Relaxed structures from a DFT study of P substituting for Cu at the Σ5 (310)[001] symmetric tilt grain boundary in θ-CuAl2

They can include metastable forms and reference structures, such as a clean host or a free molecule. Learned potentials proposed many of the starting structures, and made any amorphous part.

A slab (Al112Cu55P), relaxed in r2SCAN with the first 28 atoms held:
168
Lattice="9.5995 0 0 -2.3999 9.4891 0 0 0 38.23" pbc="T T F"
Cu -1.171 4.779 16.171
Cu 1.175 4.779 16.171
Cu 3.628 4.779 16.171
Cu 5.974 4.779 16.171
Al 2.402 2.585 16.505
Al 7.201 2.585 16.505
Al 0.002 8.845 16.641
Al 4.801 8.845 16.641
Al 0.002 6.408 18.136
Al 4.801 6.408 18.136
Cu 1.198 1.093 18.152
Cu 3.605 1.093 18.152
Cu 5.998 1.093 18.152
Cu 8.405 1.093 18.152
Al 0.002 3.423 18.158
Al 4.801 3.423 18.158
Al 2.402 5.254 18.166
Al 7.201 5.254 18.166
Al 2.402 8.339 18.163
Al 7.201 8.339 18.163
Al 0.002 8.835 19.67
Al 4.801 8.835 19.67
Al 2.402 2.576 19.808
Al 7.201 2.576 19.808
Cu -1.171 4.767 20.154
Cu 1.176 4.767 20.154
Cu 3.628 4.767 20.154
Cu 5.975 4.767 20.154
P 2.863 3.142 5.94
Al 7.211 0.09 6.521
Al 2.43 0.787 6.493
Al 5.299 6.99 6.536
Al 0.195 6.97 6.592
Cu 1.409 4.732 6.748
Cu -1.009 4.754 6.795
Cu 6.146 4.789 6.821
Al -2.206 8.894 7.045
Al 0.086 2.553 7.125
Al 2.263 8.878 7.061
Al 4.838 2.741 7.215
Al 7.286 3.214 8.314
Al 2.446 6.447 8.3
Al 7.406 6.432 8.252
Al 2.442 3.221 8.458
Cu 6.012 0.991 8.586
Cu 8.407 0.963 8.619
Cu 1.22 0.986 8.736
Cu 3.624 0.978 8.736
Al 4.828 5.154 8.873
Al 4.811 8.229 8.932
Al 0.146 5.072 8.999
Al 0.033 8.249 8.972
Al 4.808 2.665 10.148
Al -0.004 2.625 10.173
Al 2.442 8.921 10.282
Al 7.218 8.92 10.286
Cu 3.642 6.707 10.533
Cu 6.053 6.691 10.496
Cu -1.167 6.681 10.572
Cu 1.234 6.707 10.589
Al 7.226 4.438 10.726
Al 2.419 4.496 10.797
Al 2.412 1.224 10.936
Al 7.2 1.236 10.855
Al 4.838 5.143 12.121
Al 0.016 8.308 12.132
Al 4.821 8.324 12.104
Al 0.002 5.128 12.17
Cu 1.202 2.893 12.408
Cu 3.606 2.909 12.393
Cu 6.006 2.887 12.389
Cu 8.397 2.882 12.4
Al 0.001 0.637 12.697
Al 4.807 0.645 12.693
Al 2.432 6.979 12.79
Al 7.213 6.972 12.781
Al 2.396 4.545 13.947
Al 7.2 4.537 13.94
Al 2.403 1.355 14.057
Al 7.202 1.356 14.072
Cu -1.193 8.604 14.375
Cu 1.203 8.606 14.378
Cu 3.607 8.608 14.368
Cu 6.001 8.6 14.366
Al 4.803 6.34 14.529
Al -0.002 3.159 14.629
Al 4.798 3.159 14.621
Al 0.003 6.35 14.559
Al -0.004 0.771 15.91
Al 4.804 0.778 15.908
Al 2.406 6.986 15.893
Al 7.2 6.984 15.894
Al 0.001 0.748 20.407
Al 4.801 0.749 20.408
Al 2.399 6.972 20.433
Al 7.203 6.97 20.434
Al 0.007 3.138 21.675
Al 4.805 3.139 21.678
Al 0.002 6.319 21.792
Al 4.802 6.319 21.791
Cu -1.193 8.58 21.955
Cu 1.199 8.58 21.958
Cu 3.607 8.579 21.954
Cu 5.999 8.579 21.956
Al 2.404 1.327 22.242
Al 7.202 1.325 22.241
Al 2.401 4.528 22.38
Al 7.201 4.53 22.381
Al 0.004 0.616 23.629
Al 4.805 0.616 23.628
Al 2.408 6.953 23.565
Al 7.21 6.954 23.565
Cu 1.206 2.858 23.893
Cu 3.603 2.861 23.892
Cu 6.007 2.858 23.893
Cu 8.403 2.861 23.891
Al 0.006 5.106 24.183
Al 4.805 5.105 24.183
Al 0.005 8.297 24.218
Al 4.804 8.297 24.218
Al 2.41 1.218 25.434
Al 7.21 1.218 25.433
Al 2.406 4.424 25.534
Al 7.206 4.423 25.535
Cu -1.189 6.673 25.814
Cu 1.209 6.673 25.809
Cu 3.611 6.673 25.813
Cu 6.008 6.673 25.808
Al 2.409 8.913 26.049
Al 7.209 8.913 26.05
Al 0.008 2.601 26.123
Al 4.809 2.6 26.122
Al 0.012 5.012 27.339
Al 4.812 5.011 27.338
Al 0.013 8.227 27.451
Al 4.813 8.227 27.45
Cu 1.216 0.975 27.671
Cu 3.608 0.975 27.669
Cu 6.015 0.975 27.671
Cu 8.407 0.976 27.67
Al 2.407 3.209 27.942
Al 7.208 3.209 27.943
Al 2.407 6.375 28.047
Al 7.207 6.375 28.047
Al 0.008 2.524 29.246
Al 4.808 2.525 29.244
Al 2.414 8.834 29.191
Al 7.213 8.835 29.191
Cu -1.186 4.746 29.588
Cu 1.205 4.746 29.588
Cu 3.614 4.746 29.587
Cu 6.004 4.746 29.586
Al 2.41 0.627 29.932
Al 7.21 0.628 29.932
Al 0.008 6.981 29.865
Al 4.808 6.981 29.863
Al 2.408 6.385 31.03
Al 7.207 6.384 31.03
Al 2.413 3.048 31.086
Al 7.213 3.05 31.087
Cu -1.202 8.518 31.421
Cu 1.219 8.517 31.42
Cu 3.598 8.518 31.42
Cu 6.019 8.517 31.42
Al 0.006 1.195 31.631
Al 4.805 1.195 31.629
Al 0.015 3.911 31.702
Al 4.814 3.912 31.702
